Relaxed structures from a DFT study of interstitial H near the interface of amorphous HfO2 on amorphous In3GaZn2O8

They can include metastable forms and reference structures, such as a clean host or a free molecule. Learned potentials proposed many of the starting structures, and made any amorphous part.

A periodic cell (Ga10HHf40In30O160Zn20, charge -1), relaxed in r2SCAN:
261
Lattice="11 0 0 0 11 0 0 0 26.6804" pbc="T T T"
O 4.332 5.739 0.333
In 1.718 9.253 0.256
O 5.058 0.019 0.518
Ga 0.83 4.086 0.749
O 3.459 8.258 0.732
O 10.506 5.4 0.914
In 9.613 1.838 0.952
Zn 5.065 1.884 1.088
O 0.397 7.788 1.128
O 6.999 5.298 1.435
Zn 6.896 7.386 1.428
O 7.417 9.661 1.483
O 8.843 7.339 1.575
In 9.604 9.39 1.792
O 0.578 2.613 1.917
In 4.861 9.502 1.947
O 0.692 10.216 1.897
In 1.877 0.956 1.978
O 1.934 5.05 1.991
In 3.653 6.506 2.115
Zn 7.215 0.424 2.277
In 8.881 5.265 2.342
O 3.565 2.161 2.419
Ga 0.727 6.457 2.406
O 9.229 0.411 2.482
O 6.423 2.279 2.518
Zn 5.926 4.121 2.477
O 9.139 3.2 2.765
O 5.38 7.607 2.767
O 3.124 10.411 2.924
Zn 3.024 3.798 3.3
O 2.107 7.342 3.296
O 4.595 5.02 3.477
O 5.781 10.708 3.533
O 10.501 5.924 3.667
In 1.529 9.253 3.695
Zn 4.238 0.852 3.83
O 10.255 9.086 3.883
Zn 7.751 2.436 3.979
In 10.998 3.379 3.987
O 7.885 5.615 4.241
O 0.693 1.269 4.257
In 9.943 0.124 4.518
In 5.771 6.579 4.671
In 9.238 7.373 4.678
O 1.858 3.945 4.796
O 8.004 0.691 4.948
O 7.285 8.099 4.864
In 6.638 9.947 5.316
O 3.5 1.351 5.483
O 9.795 3.65 5.64
O 7.057 3.094 5.691
O 3.838 6.913 5.664
O 1.846 9.307 5.747
Ga 8.092 4.65 5.864
In 1.541 1.151 6.228
In 2.624 5.258 6.229
O 4.74 9.716 6.307
O 6.327 5.517 6.375
O 10.656 0.043 6.518
Ga 3.354 8.473 6.509
O 9.911 7.939 6.552
Ga 4.259 0.416 6.899
Zn 5.511 3.585 6.887
In 7.635 1.417 6.978
Zn 0.326 9.177 6.98
O 7.46 10.341 7.202
O 5.573 1.565 7.415
O 8.84 5.321 7.442
O 3.845 4.242 7.514
O 1.021 5.533 7.467
In 10.587 3.976 7.674
O 2.731 0.287 7.884
O 0.866 2.258 7.913
Ga 9.165 7.057 7.946
O 9.091 2.322 8.084
Zn 6.385 6.06 8.189
O 2.853 8.092 8.242
In 10.329 0.579 8.577
O 6.365 4.067 8.806
O 7.56 7.555 8.752
O 0.509 9.764 8.851
Zn 1.491 6.728 8.968
In 7.043 9.673 9.105
O 10.44 7.026 9.283
Zn 5.435 1.283 9.435
Zn 2.133 1.934 9.358
In 2.651 9.783 9.519
In 4.35 4.442 9.579
O 4.975 10.354 9.594
O 7.307 1.16 9.695
O 9.076 10.023 9.728
In 8.042 3.34 9.771
O 10.062 4.23 9.797
O 5.311 6.419 9.835
O 3.998 2.415 9.86
O 2.686 5.659 10.208
Ga 10.533 8.801 10.266
O 10.452 1.213 10.528
O 2.325 0.439 10.73
O 1.381 8.042 10.685
Ga 9.838 5.904 10.775
In 7.045 7.054 11.026
In 3.795 7.196 11.106
O 1.675 2.946 11.174
O 8.047 5.25 11.185
O 6.663 9.081 11.165
In 8.559 0.544 11.268
O 9.192 7.656 11.34
In 10.625 3.043 11.642
O 3.569 9.148 11.624
Ga 5.176 10.115 11.586
O 8.506 2.67 11.764
Zn 0.783 0.385 11.855
In 3.582 1.897 11.917
O 4.132 4.069 11.995
In 2.095 4.776 12.07
O 10.974 5.265 12.118
O 10.826 9.69 12.067
O 5.459 0.883 12.213
O 5.419 6.768 12.543
In 1.391 8.37 12.781
Zn 8.116 4.207 12.935
O 8.096 10.66 13.048
In 9.164 8.764 13.143
O 10.853 1.508 13.168
Ga 5.038 5.069 13.217
O 2.578 6.582 13.186
O 2.642 0.966 13.557
O 5.252 9.855 13.69
O 6.448 4.091 13.783
O 10.765 7.509 13.848
O 1.36 3.9 13.924
Zn 5.913 8.043 14.016
O 7.755 7.637 14.102
Hf 6.382 0.447 14.236
O 9.545 4.334 14.22
Hf 0.094 5.587 14.329
Zn 3.425 10.354 14.357
Zn 9.833 0.705 14.715
Hf 1.242 2.033 14.686
O 2.293 8.749 14.681
O 4.309 5.272 14.9
O 5.218 1.933 15.078
Hf 3.192 6.959 15.335
O 8.105 0.474 15.384
O 0.509 10.878 15.354
H 7.844 4.986 15.524
O 10.529 2.362 15.729
Zn 8.189 6.609 15.658
O 4.904 8.008 15.693
Hf 5.932 4.031 15.822
O 1.567 5.872 15.861
O 10.073 5.952 16.149
O 2.501 2.422 16.237
O 5.902 10.781 16.213
Hf 9.294 3.873 16.336
O 3.131 10.76 16.29
O 7.511 2.807 16.388
Hf 1.41 9.738 16.673
Hf 4.385 1.259 16.836
O 6.162 5.692 16.811
O 7.657 7.939 17.041
Hf 5.823 8.936 17.237
Hf 7.783 0.926 17.315
O 2.522 7.844 17.317
O 4.778 3.353 17.368
O 10.805 8.291 17.369
O 0.096 4.143 17.603
Hf 0.631 6.423 17.619
O 9.472 10.704 17.659
Hf 1.97 3.327 17.912
O 8.541 4.723 18.098
O 9.21 2.1 18.272
Hf 9.042 8.811 18.328
O 5.954 1.269 18.352
Hf 6.954 6.025 18.541
O 4.47 9.962 18.544
O 7.229 10.023 18.545
O 1.285 10.696 18.476
O 5.33 7.522 18.601
O 3.34 1.937 18.693
O 2.16 5.181 18.73
O 0.862 2.159 19.136
Hf 10.457 0.589 19.233
Hf 9.971 3.726 19.396
Hf 3.561 8.225 19.376
Hf 5.208 2.988 19.46
O 10.648 5.909 19.483
O 8.341 7.269 19.545
O 5.896 4.84 19.612
O 1.449 7.758 19.766
O 10.011 9.524 19.993
Hf 5.906 10.74 20.046
Hf 2.478 0.704 20.083
O 6.803 2.41 20.529
Hf 1.499 5.814 20.626
O 4.495 1.067 20.737
O 9.777 1.99 20.71
O 8.613 4.569 20.66
O 3.583 6.63 20.655
O 2.695 9.743 20.756
O 0.607 0.222 21.01
O 0.408 4.038 21.034
O 5.075 9.105 20.96
Hf 9.288 6.377 21.138
O 4.202 3.674 21.153
Hf 0.678 9.108 21.198
O 7.337 10.682 21.41
O 2.263 1.945 21.726
O 0.086 7.003 21.896
Hf 7.483 3.486 21.984
Hf 0.28 2.185 22.065
O 8.018 7.617 22.126
Hf 4.389 5.488 22.151
O 6.393 5.192 22.432
O 2.248 5.638 22.523
Hf 3.891 9.147 22.605
Hf 4.119 2.17 22.655
Hf 8.177 9.535 22.688
O 1.943 8.58 22.837
O 10.193 9.417 22.805
O 4.16 0.053 23.133
O 8.852 5.35 23.061
O 6.172 2.374 23.258
O 8.879 2.617 23.283
O 4.771 7.363 23.285
O 4.032 4.087 23.622
O 0.578 0.687 23.728
O 0.414 3.268 23.817
Hf 7.25 6.578 23.808
Hf 1.35 6.867 23.811
O 7.237 8.647 24.292
O 8.593 10.923 24.276
Hf 9.706 4.226 24.548
O 3.194 1.867 24.571
Hf 7.504 1.719 24.679
Hf 10.494 10.259 24.693
O 6.117 0.198 24.925
O 10.931 5.916 24.904
O 3.738 9.214 24.878
O 5.762 5.81 25.03
O 2.79 6.311 25.064
O 0.568 8.511 25.246
Hf 4.111 0.14 25.263
Hf 1.151 1.91 25.262
O 8.033 3.514 25.504
O 8.419 6.248 25.481
Hf 3.848 4.319 25.588
Hf 4.478 7.383 25.587
Hf 7.264 9.901 26.085
O 10.828 0.578 26.207
O 10.587 3.134 26.205
O 9.274 9.151 26.221
O 5.283 3.143 26.345
O 2.156 3.521 26.283
Zn 6.739 4.676 26.318
Hf 10.032 7.121 26.35
O 2.371 0.319 26.511
O 6.014 8.308 26.592
O 7.909 0.972 26.653

A periodic cell (Ga10HHf40In30O160Zn20, charge -1), relaxed in r2SCAN:
261
Lattice="11 0 0 0 11 0 0 0 26.6804" pbc="T T T"
O 4.342 5.729 0.323
In 1.729 9.247 0.265
O 5.089 10.984 0.481
Ga 0.827 4.087 0.716
O 3.485 8.256 0.712
In 9.616 1.837 0.945
O 10.473 5.371 0.864
Zn 5.095 1.855 1.076
O 0.423 7.753 1.105
O 6.997 5.286 1.417
Zn 6.907 7.374 1.407
O 7.398 9.667 1.475
O 8.855 7.338 1.566
In 9.611 9.376 1.792
O 0.571 2.611 1.871
O 1.937 5.056 1.944
O 0.699 10.191 1.883
In 1.853 0.949 2.033
In 4.874 9.511 1.966
In 3.664 6.504 2.107
In 8.881 5.246 2.326
Zn 7.231 0.397 2.368
O 3.578 2.138 2.389
Ga 0.742 6.453 2.409
O 9.235 0.392 2.454
O 6.417 2.26 2.522
Zn 5.938 4.116 2.494
O 9.129 3.179 2.738
O 5.396 7.604 2.733
O 3.135 10.402 2.925
Zn 3.033 3.788 3.234
O 2.124 7.326 3.31
O 4.588 5.027 3.474
O 10.509 5.889 3.64
O 5.779 10.688 3.569
In 1.546 9.244 3.714
Zn 4.257 0.868 3.826
O 10.277 9.071 3.889
Zn 7.745 2.462 3.99
In 10.997 3.378 3.958
O 0.725 1.249 4.198
O 7.872 5.606 4.223
In 9.944 0.131 4.483
In 9.234 7.362 4.649
O 1.879 3.901 4.744
In 5.773 6.607 4.654
O 8.005 0.714 4.942
O 7.289 8.107 4.868
In 6.668 9.955 5.358
O 3.528 1.299 5.509
O 9.78 3.674 5.604
O 7.038 3.111 5.716
O 3.858 6.952 5.702
O 1.885 9.362 5.78
Ga 8.078 4.661 5.86
In 2.66 5.249 6.111
In 1.57 1.081 6.181
O 6.328 5.546 6.364
O 4.804 9.687 6.446
O 10.664 0.051 6.478
O 9.888 7.863 6.563
Ga 3.363 8.492 6.578
Ga 4.29 0.404 6.94
Zn 5.49 3.61 6.92
Zn 0.27 9.161 6.88
In 7.66 1.453 6.987
O 7.587 10.363 7.22
O 1.005 5.51 7.311
O 5.584 1.589 7.425
O 3.81 4.294 7.531
O 8.805 5.213 7.525
In 10.631 3.944 7.593
O 0.9 2.223 7.881
O 2.782 0.275 7.975
Ga 9.187 6.945 7.95
O 9.166 2.361 8.07
Zn 6.244 6.127 8.144
O 2.788 8.116 8.318
In 10.382 0.627 8.528
Zn 1.503 6.656 8.76
O 7.584 7.495 8.806
O 0.422 9.745 8.759
O 6.285 4.194 8.855
In 7.109 9.598 9.057
Zn 2.177 1.92 9.31
O 10.518 6.984 9.274
Zn 5.457 1.348 9.428
O 7.33 1.437 9.602
In 4.239 4.497 9.599
In 2.53 9.805 9.593
In 8.068 3.526 9.661
O 5.255 10.394 9.665
O 10.14 4.29 9.817
O 5.156 6.515 9.799
O 3.995 2.434 9.88
O 9.022 10.009 9.893
Ga 10.467 8.747 10.103
O 2.525 5.817 10.249
O 10.458 1.112 10.552
O 2.205 0.477 10.784
Ga 9.88 5.893 10.864
In 6.887 6.961 10.932
O 1.137 8.55 10.976
O 1.697 3.041 11.093
In 8.456 0.756 11.155
O 8.06 5.327 11.193
In 3.698 7.266 11.209
O 9.455 7.669 11.406
O 6.8 8.988 11.381
In 10.676 2.989 11.524
O 3.656 9.247 11.513
Ga 5.275 10.152 11.59
O 8.56 2.809 11.715
Zn 0.677 0.24 11.937
In 3.498 1.92 11.911
O 4.06 4.156 11.974
In 2.025 4.853 12.086
O 5.397 0.945 12.246
O 10.864 5.166 12.342
O 5.379 6.75 12.561
In 8.63 8.974 12.764
Zn 8.034 4.209 12.922
O 7.899 10.955 12.933
In 1.009 8.315 13.008
O 10.559 9.899 13.005
O 10.848 1.597 13.199
Ga 4.967 5.077 13.245
O 2.546 6.716 13.177
O 2.611 0.966 13.581
O 5.233 9.897 13.706
O 6.336 4.008 13.764
O 1.566 3.853 13.889
Zn 5.819 8.039 14.001
O 7.691 7.845 14.149
Hf 6.342 0.515 14.23
O 10.663 7.204 14.205
Zn 3.377 10.327 14.312
Zn 9.852 0.282 14.369
O 8.957 4.788 14.495
Hf 0.019 5.072 14.548
Hf 1.226 1.99 14.722
O 2.108 8.795 14.769
O 4.318 5.325 14.986
O 5.119 1.946 15.123
H 10.655 7.622 15.081
O 8.193 0.449 15.324
Zn 8.328 6.61 15.423
Hf 3.082 6.986 15.361
O 10.687 3.193 15.471
O 0.478 0.166 15.578
O 4.828 8.002 15.668
Hf 5.772 3.893 15.763
O 1.525 5.794 15.905
O 5.947 10.813 16.201
O 2.468 2.357 16.298
O 7.426 2.748 16.331
O 3.159 10.702 16.276
O 7.003 5.368 16.412
O 10.003 5.89 16.395
Hf 9.101 3.919 16.557
Hf 1.39 9.77 16.704
Hf 4.346 1.201 16.898
O 7.63 7.897 17.028
Hf 7.814 0.868 17.249
Hf 5.825 8.94 17.176
O 2.507 7.83 17.298
O 10.812 8.293 17.276
O 4.664 3.426 17.369
Hf 0.646 6.386 17.705
O 9.492 10.67 17.664
O 0.158 4.131 17.757
Hf 2.036 3.33 17.961
O 9.318 2.114 18.086
O 5.983 1.283 18.332
O 8.569 4.638 18.341
Hf 9.044 8.78 18.298
Hf 7.044 6.062 18.356
O 5.305 7.409 18.411
O 4.508 9.922 18.499
O 7.243 10 18.493
O 1.338 10.637 18.512
O 3.396 1.893 18.715
O 2.225 5.207 18.759
O 0.94 2.083 19.138
Hf 10.512 0.548 19.215
O 5.94 4.871 19.368
Hf 3.593 8.164 19.361
Hf 5.265 3.022 19.457
Hf 10.057 3.669 19.474
O 10.674 5.904 19.545
O 8.336 7.199 19.49
O 1.483 7.722 19.735
O 10.041 9.457 19.955
Hf 5.924 10.709 20.018
Hf 2.522 0.678 20.116
O 6.87 2.503 20.498
O 4.553 1.044 20.741
O 9.826 1.91 20.654
Hf 1.53 5.785 20.663
O 3.627 6.623 20.675
O 2.735 9.702 20.732
O 8.771 4.505 20.805
O 5.106 9.056 20.897
O 0.638 0.17 21.01
O 0.515 3.968 21.026
O 4.281 3.693 21.138
Hf 9.293 6.371 21.163
Hf 0.708 9.071 21.195
O 7.373 10.685 21.345
O 2.3 1.913 21.733
O 0.106 6.984 21.903
Hf 7.489 3.518 22.024
Hf 0.307 2.119 22.088
O 8.019 7.636 22.088
Hf 4.402 5.502 22.216
O 6.411 5.228 22.378
O 2.265 5.64 22.543
Hf 3.924 9.125 22.585
Hf 4.161 2.152 22.656
Hf 8.211 9.549 22.654
O 1.977 8.562 22.815
O 10.224 9.402 22.78
O 4.192 0.026 23.103
O 8.846 5.398 23.109
O 6.197 2.362 23.24
O 8.933 2.612 23.243
O 4.829 7.366 23.269
O 4.045 4.057 23.617
O 0.605 0.669 23.717
O 0.462 3.245 23.791
Hf 7.245 6.621 23.817
Hf 1.354 6.876 23.841
O 7.267 8.685 24.248
O 8.633 10.94 24.222
O 3.228 1.838 24.549
Hf 9.753 4.194 24.52
Hf 7.539 1.7 24.667
Hf 10.505 10.244 24.696
O 3.76 9.188 24.842
O 6.139 0.198 24.894
O 10.927 5.906 24.892
O 5.752 5.779 24.995
O 2.808 6.303 25.045
O 0.584 8.5 25.228
Hf 4.129 0.112 25.253
Hf 1.188 1.877 25.274
O 8.047 3.528 25.439
O 8.377 6.319 25.5
Hf 3.877 4.301 25.594
Hf 4.489 7.375 25.604
Hf 7.268 9.909 26.087
O 10.847 0.556 26.191
O 10.6 3.104 26.16
O 9.28 9.16 26.206
O 5.307 3.121 26.328
O 2.167 3.515 26.256
Zn 6.766 4.672 26.3
Hf 10.022 7.109 26.351
O 2.387 0.305 26.479
O 6.064 8.271 26.53
O 7.938 0.975 26.603

A periodic cell (Ga10HHf40In30O160Zn20, charge +1), relaxed in HSE06:
261
Lattice="11 0 0 0 11 0 0 0 26.6804" pbc="T T T"
O 4.343 5.782 0.336
In 1.719 9.245 0.281
O 5.051 0.03 0.544
O 3.481 8.288 0.726
Ga 0.827 4.079 0.764
O 10.504 5.395 0.923
In 9.638 1.826 0.966
Zn 5.061 1.89 1.121
O 0.411 7.783 1.127
O 7.03 5.311 1.431
Zn 6.903 7.398 1.43
O 7.428 9.672 1.475
O 8.857 7.359 1.571
In 9.608 9.402 1.8
In 1.893 0.946 1.95
O 0.596 2.593 1.919
O 0.693 10.215 1.907
O 1.939 5.068 1.975
In 4.847 9.523 1.973
In 3.658 6.529 2.115
Zn 7.209 0.415 2.304
O 3.554 2.156 2.442
In 8.894 5.274 2.354
Ga 0.732 6.461 2.413
O 9.228 0.416 2.489
O 6.441 2.289 2.519
Zn 5.937 4.138 2.451
O 9.169 3.214 2.777
O 5.378 7.63 2.764
O 3.106 10.411 2.932
Zn 3.02 3.822 3.278
O 2.116 7.362 3.278
O 4.602 5.041 3.45
O 5.763 10.71 3.558
O 10.489 5.974 3.663
In 1.52 9.254 3.701
Zn 4.205 0.85 3.849
O 10.245 9.104 3.89
Zn 7.764 2.439 3.972
In 10.995 3.359 4.003
O 7.889 5.634 4.241
O 0.648 1.287 4.309
In 9.928 0.124 4.524
In 5.754 6.587 4.663
In 9.219 7.394 4.666
O 1.841 3.987 4.765
O 7.262 8.101 4.884
O 7.995 0.679 4.951
In 6.617 9.941 5.33
O 3.451 1.322 5.506
O 9.794 3.678 5.645
O 7.059 3.097 5.682
O 3.815 6.907 5.678
Ga 8.083 4.657 5.849
O 1.829 9.301 5.75
In 1.509 1.125 6.25
In 2.588 5.263 6.213
O 6.305 5.512 6.347
O 4.722 9.71 6.329
O 10.633 0.026 6.53
O 9.886 7.915 6.549
Ga 3.334 8.469 6.513
Ga 4.239 0.408 6.905
Zn 5.494 3.595 6.852
In 7.608 1.429 6.95
Zn 0.293 9.167 6.971
O 7.42 10.367 7.216
O 5.549 1.572 7.402
O 3.819 4.245 7.48
O 8.795 5.302 7.456
O 1.011 5.5 7.486
In 10.562 3.965 7.657
O 2.723 0.292 7.917
O 0.832 2.24 7.926
Ga 9.135 7.036 7.932
O 9.06 2.302 8.079
Zn 6.38 6.047 8.16
O 2.817 8.104 8.25
In 10.291 0.576 8.563
O 7.532 7.554 8.747
O 6.329 4.076 8.8
O 0.462 9.764 8.864
Zn 1.462 6.72 8.961
In 7.016 9.655 9.091
Zn 2.143 1.912 9.336
O 10.387 7.008 9.282
Zn 5.401 1.314 9.408
In 4.308 4.456 9.512
In 2.606 9.781 9.512
O 5.002 10.38 9.592
O 7.266 1.252 9.738
In 8.005 3.35 9.744
O 9.023 10.034 9.749
O 10.021 4.23 9.785
O 5.287 6.404 9.821
O 3.974 2.457 9.897
O 2.674 5.654 10.229
Ga 10.483 8.791 10.246
O 10.407 1.185 10.522
O 2.322 0.438 10.742
O 1.288 8.013 10.676
Ga 9.792 5.9 10.77
In 7.011 7.051 10.985
In 3.811 7.17 11.095
In 8.496 0.57 11.244
O 1.633 2.945 11.21
O 8.009 5.264 11.179
O 6.638 9.07 11.179
O 9.165 7.665 11.331
In 10.591 3.028 11.542
O 3.544 9.118 11.531
Ga 5.138 10.114 11.547
Zn 0.747 0.383 11.815
O 8.509 2.696 11.77
In 3.545 1.905 11.93
O 4.024 4.043 12.131
In 2.03 4.79 12.062
O 10.818 9.689 12.121
O 5.396 0.87 12.245
O 10.878 5.235 12.158
O 5.402 6.729 12.544
In 1.335 8.281 12.725
Zn 8.035 4.198 12.91
In 9.11 8.799 13.084
O 8.099 10.736 13.065
O 10.841 1.516 13.165
O 2.594 6.577 13.16
Ga 4.973 5.074 13.272
O 2.576 0.998 13.594
O 5.186 9.837 13.661
O 6.392 4.09 13.828
O 10.694 7.507 13.849
O 1.257 3.988 13.951
Zn 5.861 8.033 13.983
O 7.725 7.743 14.107
Hf 6.32 0.412 14.231
O 9.234 4.522 14.409
Hf 10.95 5.61 14.356
Zn 3.376 10.358 14.356
H 0.587 10.181 14.52
Zn 9.662 0.827 14.583
Hf 1.201 2.158 14.634
O 2.209 8.777 14.607
O 4.3 5.291 15.002
O 5.195 1.924 15.117
Hf 3.116 6.983 15.289
O 0.283 10.638 15.31
O 8.023 0.469 15.425
Zn 8.261 6.734 15.599
O 10.471 2.349 15.679
O 4.863 7.966 15.675
Hf 5.807 3.902 15.8
O 1.466 5.928 15.799
O 2.427 2.365 16.231
O 9.987 5.943 16.231
O 5.776 10.731 16.163
O 3.018 10.735 16.295
O 7.486 2.829 16.406
Hf 9.281 3.838 16.437
O 6.917 5.472 16.397
Hf 1.408 9.61 16.833
Hf 4.313 1.193 16.857
O 7.637 7.947 17.083
O 2.442 7.856 17.227
Hf 5.798 8.921 17.205
O 4.61 3.384 17.347
Hf 7.793 0.941 17.351
O 10.777 8.257 17.439
O 0.152 4.111 17.576
Hf 0.612 6.366 17.638
O 9.48 10.704 17.699
Hf 2.044 3.31 17.923
O 9.253 2.105 18.247
O 8.661 4.678 18.191
O 5.936 1.273 18.318
Hf 7.093 6.022 18.362
Hf 9.025 8.826 18.381
O 5.315 7.396 18.455
O 4.49 9.898 18.532
O 7.212 10.043 18.516
O 1.285 10.641 18.524
O 3.358 1.864 18.69
O 2.172 5.195 18.696
O 0.901 2.135 19.124
Hf 10.481 0.584 19.267
O 5.988 4.79 19.305
Hf 10.063 3.699 19.444
Hf 5.24 2.99 19.465
O 10.7 5.888 19.509
O 8.353 7.198 19.515
Hf 3.683 8.162 19.493
O 1.565 7.752 19.795
O 10.018 9.506 20.025
Hf 5.895 10.711 20.039
Hf 2.499 0.697 20.138
O 6.833 2.433 20.512
Hf 1.55 5.8 20.645
O 4.519 1.044 20.743
O 9.829 1.969 20.712
O 8.706 4.517 20.713
O 3.66 6.524 20.667
O 2.73 9.752 20.799
O 5.067 9.028 20.926
O 0.632 0.21 21.029
O 0.492 4.009 21.035
O 4.318 3.691 21.169
Hf 9.312 6.35 21.159
Hf 0.718 9.091 21.221
O 7.322 10.625 21.38
O 2.302 1.949 21.744
O 0.123 6.994 21.88
Hf 7.5 3.489 22
Hf 0.313 2.169 22.107
O 8.057 7.613 22.111
Hf 4.406 5.494 22.269
O 6.425 5.21 22.398
O 2.264 5.646 22.543
Hf 3.902 9.161 22.649
Hf 4.163 2.16 22.682
Hf 8.223 9.527 22.675
O 10.238 9.402 22.814
O 1.971 8.573 22.85
O 4.216 0.057 23.144
O 8.874 5.361 23.071
O 6.207 2.365 23.259
O 8.912 2.623 23.278
O 4.799 7.384 23.283
O 0.599 0.694 23.734
O 4.042 4.05 23.658
O 0.435 3.268 23.833
Hf 7.281 6.588 23.814
Hf 1.358 6.87 23.84
O 7.295 8.649 24.271
O 8.628 10.918 24.25
O 3.216 1.838 24.586
Hf 9.721 4.227 24.567
Hf 7.549 1.703 24.68
Hf 10.522 10.256 24.706
O 10.945 5.918 24.921
O 3.763 9.218 24.863
O 6.146 0.203 24.953
O 5.767 5.813 25.007
O 2.821 6.313 25.052
Hf 4.137 0.135 25.293
Hf 1.173 1.91 25.277
O 0.599 8.514 25.255
O 8.034 3.514 25.478
O 8.436 6.239 25.48
Hf 3.846 4.343 25.626
Hf 4.502 7.399 25.606
Hf 7.306 9.9 26.085
O 10.855 0.578 26.206
O 10.591 3.127 26.215
O 9.307 9.158 26.223
O 2.159 3.521 26.294
Zn 6.758 4.685 26.313
O 5.266 3.196 26.419
Hf 10.037 7.119 26.375
O 2.382 0.3 26.521
O 7.963 0.97 26.63
O 6.057 8.309 26.558
